Relaxed surfaces of Fe2Al3 (I4/mmm)

Miller indices refer to the conventional cell with roughly a = 2.9 Å, c = 14.2 Å. A slab's termination, or an adsorbate's site, needn't be the most stable one. Unless it was free, the lattice is the bulk crystal's, which may come from another functional.

A (001) slab (6 Al and 4 Fe atoms), relaxed in PBEsol:
10
Lattice="2.9144 0 0 0 2.9144 0 0 0 26.6074" pbc="T T F"
Al 0 0 7.113
Fe 1.457 1.457 8.3
Al 0 0 9.767
Fe 1.457 1.457 11.196
Al 0 0 12.435
Al 1.457 1.457 14.172
Fe 0 0 15.411
Al 1.457 1.457 16.841
Fe 0 0 18.308
Al 1.457 1.457 19.494

A (001) slab with Al beyond the crystal's formula (7 Al and 4 Fe atoms), relaxed in PBEsol:
11
Lattice="2.9144 0 0 0 2.9144 0 0 0 28.3736" pbc="T T F"
Al 0 0 7.19
Fe 1.457 1.457 8.444
Al 0 0 9.801
Al 1.457 1.457 11.551
Fe 0 0 12.743
Al 1.457 1.457 14.187
Fe 0 0 15.631
Al 1.457 1.457 16.823
Al 0 0 18.572
Fe 1.457 1.457 19.93
Al 0 0 21.184
